Relaxed structures: Ba0.5Pb0.5SnO3/SrSnO3 on BaTiO3(001)

Each layer is strained to the substrate's lattice, and an alloy is one ordered cell. In a superlattice, the layers' middles were held while the interfaces relaxed.

A superlattice of the two layers (Ba5O72Pb6Sn24Sr13), relaxed in r2SCAN:
120
Lattice="5.649 0 0 0 5.649 0 0 -0.0793 49.7855" pbc="T T T"
Sn 5.636 0.012 0.01
Sn 2.837 2.842 0.009
O 3.991 1.182 0.071
O 4.493 3.991 0.208
O 0.102 0.104 2.114
Pb 0.064 2.746 2.136
O 2.602 2.799 2.109
Ba 2.83 5.627 2.101
O 4.445 1.616 4.174
Sn 2.81 2.809 4.22
O 4.025 4.426 4.152
Sn 5.647 5.638 4.22
O 1.621 1.183 4.293
O 1.176 3.994 4.266
O 2.986 2.83 6.329
Pb 5.551 2.893 6.336
O 5.584 5.514 6.331
Ba 2.812 5.636 6.328
O 1.179 1.618 8.393
Sn 2.825 2.796 8.438
O 1.631 4.425 8.407
Sn 0 5.62 8.438
O 4.018 1.166 8.47
O 4.47 3.973 8.484
Pb 0.1 2.788 10.548
O 2.665 2.788 10.548
O 0.053 5.613 10.548
Ba 2.839 5.613 10.548
O 4.47 1.604 12.612
O 4.018 4.411 12.626
O 1.631 1.152 12.689
Sn 2.825 2.781 12.658
O 1.179 3.959 12.703
Sn 0 5.606 12.658
O 2.984 2.774 14.767
Pb 5.549 2.774 14.767
Ba 2.81 5.599 14.767
O 5.596 5.599 14.767
O 1.187 1.583 16.837
O 1.629 4.396 16.829
O 4.023 1.143 16.927
Sn 2.823 2.771 16.879
O 4.469 3.948 16.908
Sn 0.002 5.597 16.875
O 2.645 2.798 18.992
Pb 0.093 2.86 18.967
O 0.068 5.452 18.99
Ba 2.836 5.608 19.002
O 4.495 1.605 20.926
Sn 2.833 2.76 21.1
O 3.965 4.439 21.116
Sn 5.641 5.584 21.099
O 1.664 1.093 21.21
O 1.177 3.936 21.199
O 5.437 0.059 23.171
O 3.062 2.647 23.175
Pb 5.584 2.669 23.16
Sr 2.839 5.604 23.173
O 1.693 4.428 25.038
O 1.141 1.586 25.098
Sn 2.805 2.73 25.241
Sn 0.008 5.543 25.237
O 4.473 3.903 25.422
O 3.984 1.071 25.454
Sr 5.618 2.593 27.286
O 2.517 2.81 27.292
Sr 2.835 5.427 27.29
O 0.299 5.593 27.29
O 4.005 1.102 29.08
O 4.465 3.922 29.092
Sn 2.825 2.743 29.34
Sn 5.642 5.563 29.34
O 1.182 1.555 29.578
O 1.636 4.379 29.599
Sr 2.796 0.07 31.384
O 3.163 2.676 31.385
Sr 0.027 2.893 31.38
O 5.306 5.509 31.385
O 1.191 1.553 33.161
O 1.633 4.377 33.161
Sn 2.825 2.745 33.429
Sn 0 5.57 33.429
O 4.016 1.113 33.697
O 4.458 3.938 33.697
O 0.347 -0.015 35.473
Sr 5.62 2.593 35.473
O 2.478 2.809 35.473
Sr 2.853 5.417 35.473
O 4.016 1.113 37.25
O 4.458 3.938 37.25
Sn 2.825 2.745 37.518
Sn 0 5.57 37.518
O 1.191 1.553 37.786
O 1.633 4.377 37.786
Sr 2.796 0.073 39.563
O 3.171 2.681 39.563
Sr 0.029 2.898 39.563
O 5.302 5.506 39.563
O 1.189 1.555 41.337
O 1.634 4.38 41.347
Sn 2.825 2.746 41.605
Sn 5.647 5.572 41.605
O 4.011 1.111 41.867
O 4.459 3.937 41.873
O 0.331 -0.002 43.649
O 2.487 2.796 43.648
Sr 5.623 2.599 43.654
Sr 2.85 5.423 43.654
O 4.464 3.929 45.443
O 4 1.104 45.472
Sn 2.814 2.75 45.693
Sn 0.002 5.569 45.694
O 1.65 4.4 45.912
O 1.173 1.569 45.956
Sr 2.804 0.059 47.73
O 3.102 2.737 47.74
O 5.364 5.487 47.742
Sr 0.003 2.874 47.764
O 1.186 1.568 49.615
O 1.64 4.398 49.606
